Crystal record: CsK3Ag2As2 (Pm)

CsK3Ag2As2 was modelled from Cs2AgAs (Cmcm; itself a constructed crystal) by replacing 75% of the Cs by K in an ordered pattern.

Method
r2SCAN: meta-GGA DFT (our DFT code), gave the structure
HSE06: hybrid DFT (our DFT code), relaxed for itself
PBEsol: plane-wave DFT (our DFT code), relaxed for itself
HLE16: DFT with a GGA for band gaps (VASP), at the r2SCAN geometry

Computing times, on virtual CPUs of a shared AMD EPYC server
Method | k-points | One run
r2SCAN (our DFT code) | 4×4×4 | 80 s on 1 CPU
PBEsol (our DFT code) | 4×4×4 | 52 s on 1 CPU
HLE16 (VASP) | 4×4×4 | not given
HSE06 (our DFT code) | 3×3×3 | 97 s on 1 CPU
One run is the wall time to compute the 8-atom cell from scratch, at fixed geometry with those k-points, plus any analysis of its bands, orbitals and charges, which differs between methods. Semilocal runs correct the energies, forces and stresses of HSE06 (our DFT code) for a coarse k-mesh, and a single run's time leaves them out.

HLE16 is the GGA HCTH with its exchange raised by a quarter and its correlation halved, for band gaps. The HSE06 k-mesh is coarse, which can put its gap about 0.05 eV off.

Structure
The crystal is monoclinic (Pm). Its primitive cell in POSCAR format:
CsK3Ag2As2
1.0
1.8111 -6.0821 0
6.7699 0.2315 0
0 0 6.106
As Ag K Cs
2 2 3 1
Direct
0.2361 0.7367 0.25
0.7636 0.2687 0.75
0.9967 0.0027 0.0022
0.9967 0.0027 0.4978
0.8073 0.5096 0.25
0.1927 0.4863 0.75
0.4614 0.1775 0.25
0.5455 0.8159 0.75

Properties
Property | Method and value
Band gap (eV) | r2SCAN gives 1.31, HSE06 gives 1.55, PBEsol gives 1.02, HLE16 gives 1.82
Formation energy (eV/atom) | r2SCAN gives −0.481, HSE06 gives −0.426, PBEsol gives −0.359
Volume per atom (Å³) | r2SCAN gives 31.75, HSE06 gives 32.46, PBEsol gives 30.70
Mean static permittivity | r2SCAN gives 11.3
Bulk modulus (GPa) | HSE06 gives 20, PBEsol gives 21
Harmonic-mean electron mass (m_e) | r2SCAN gives 0.317, HSE06 gives 0.277, PBEsol gives 0.288, HLE16 gives 0.361

In r2SCAN the gap is nearly direct; the valence edge is mainly As p; the conduction edge is mainly K s.

Stability
At 0 K, r2SCAN finds no imaginary vibration at the zone centre. Its r2SCAN energy of mixing from Cs2AgAs and K2AgAs in the Cmcm structure is +17 meV/atom.